Relaxed surfaces of NTi4C2Au2 (P-3m1)

Miller indices refer to the conventional cell with roughly a = 3.1 Å, c = 14.1 Å. A slab's termination, or an adsorbate's site, needn't be the most stable one. Unless it was free, the lattice is the bulk crystal's, which may come from another functional.

A (0001) slab with F added as an adsorbate (Au8C8FN4Ti16), relaxed in r2SCAN with the first 20 atoms held:
37
Lattice="6.1019 0 0 -3.0509 5.2844 0 0 0 26.2491" pbc="T T F"
Au 1.525 0.881 6.147
Au 4.576 0.881 6.147
Au 0 3.523 6.147
Au 3.051 3.523 6.147
Ti 0 0 8.271
Ti 3.051 0 8.271
Ti -1.525 2.642 8.271
Ti 1.525 2.642 8.271
C 0 1.761 9.37
C 3.051 1.761 9.37
C -1.525 4.404 9.37
C 1.525 4.404 9.37
Ti 1.525 0.881 10.643
Ti 4.576 0.881 10.643
Ti 0 3.523 10.643
Ti 3.051 3.523 10.643
N 0 0 11.875
N 3.051 0 11.875
N -1.525 2.642 11.875
N 1.525 2.642 11.875
Ti -0.004 1.764 13.101
Ti 3.055 1.764 13.101
Ti -1.526 4.399 13.101
Ti 1.525 4.404 13.092
C 1.525 0.881 14.374
C 4.576 0.878 14.374
C 0.002 3.524 14.374
C 3.049 3.524 14.374
Ti 1.525 2.644 15.467
Ti 4.576 2.642 15.517
Ti 0.001 5.283 15.467
Ti 3.049 5.283 15.467
Au 0.009 1.756 17.569
Au 3.04 1.755 17.569
Au -1.526 4.415 17.569
Au 1.525 4.404 17.564
F 1.528 0.882 19.232

A (0001) slab with F added as an adsorbate (Au8C8FN4Ti16), relaxed in r2SCAN with the first 20 atoms held:
37
Lattice="6.1019 0 0 -3.0509 5.2844 0 0 0 26.2491" pbc="T T F"
Au 1.525 0.881 6.147
Au 4.576 0.881 6.147
Au 0 3.523 6.147
Au 3.051 3.523 6.147
Ti 0 0 8.271
Ti 3.051 0 8.271
Ti -1.525 2.642 8.271
Ti 1.525 2.642 8.271
C 0 1.761 9.37
C 3.051 1.761 9.37
C -1.525 4.404 9.37
C 1.525 4.404 9.37
Ti 1.525 0.881 10.643
Ti 4.576 0.881 10.643
Ti 0 3.523 10.643
Ti 3.051 3.523 10.643
N 0 0 11.875
N 3.051 0 11.875
N -1.525 2.642 11.875
N 1.525 2.642 11.875
Ti 0 1.763 13.096
Ti 3.051 1.761 13.108
Ti -1.524 4.403 13.096
Ti 1.524 4.403 13.096
C 1.525 0.881 14.376
C 4.577 0.881 14.376
C 0 3.523 14.368
C 3.051 3.523 14.376
Ti 0 0 15.456
Ti -1.511 2.651 15.488
Ti 1.511 2.651 15.488
Ti 0 5.268 15.488
Au 0 1.726 17.58
Au 3.051 1.761 17.554
Au -1.556 4.421 17.58
Au 1.556 4.421 17.58
F 0 0 19.292

A (0001) slab with F added as an adsorbate (Au8C8FN4Ti16), relaxed in r2SCAN with the first 20 atoms held:
37
Lattice="6.1019 0 0 -3.0509 5.2844 0 0 0 26.2491" pbc="T T F"
Au 1.525 0.881 6.147
Au 4.576 0.881 6.147
Au 0 3.523 6.147
Au 3.051 3.523 6.147
Ti 0 0 8.271
Ti 3.051 0 8.271
Ti -1.525 2.642 8.271
Ti 1.525 2.642 8.271
C 0 1.761 9.37
C 3.051 1.761 9.37
C -1.525 4.404 9.37
C 1.525 4.404 9.37
Ti 1.525 0.881 10.643
Ti 4.576 0.881 10.643
Ti 0 3.523 10.643
Ti 3.051 3.523 10.643
N 0 0 11.875
N 3.051 0 11.875
N -1.525 2.642 11.875
N 1.525 2.642 11.875
Ti 0 1.761 13.095
Ti 3.051 1.765 13.1
Ti -1.529 4.402 13.1
Ti 1.529 4.402 13.1
C 1.527 0.88 14.371
C 4.574 0.88 14.371
C 0 3.525 14.371
C 3.051 3.523 14.377
Ti 0 0.018 15.484
Ti 3.051 0 15.47
Ti -1.51 2.633 15.484
Ti 1.51 2.633 15.484
Au 0 1.761 17.584
Au 3.051 1.77 17.572
Au -1.533 4.4 17.572
Au 1.533 4.4 17.572
F 0 1.761 19.632
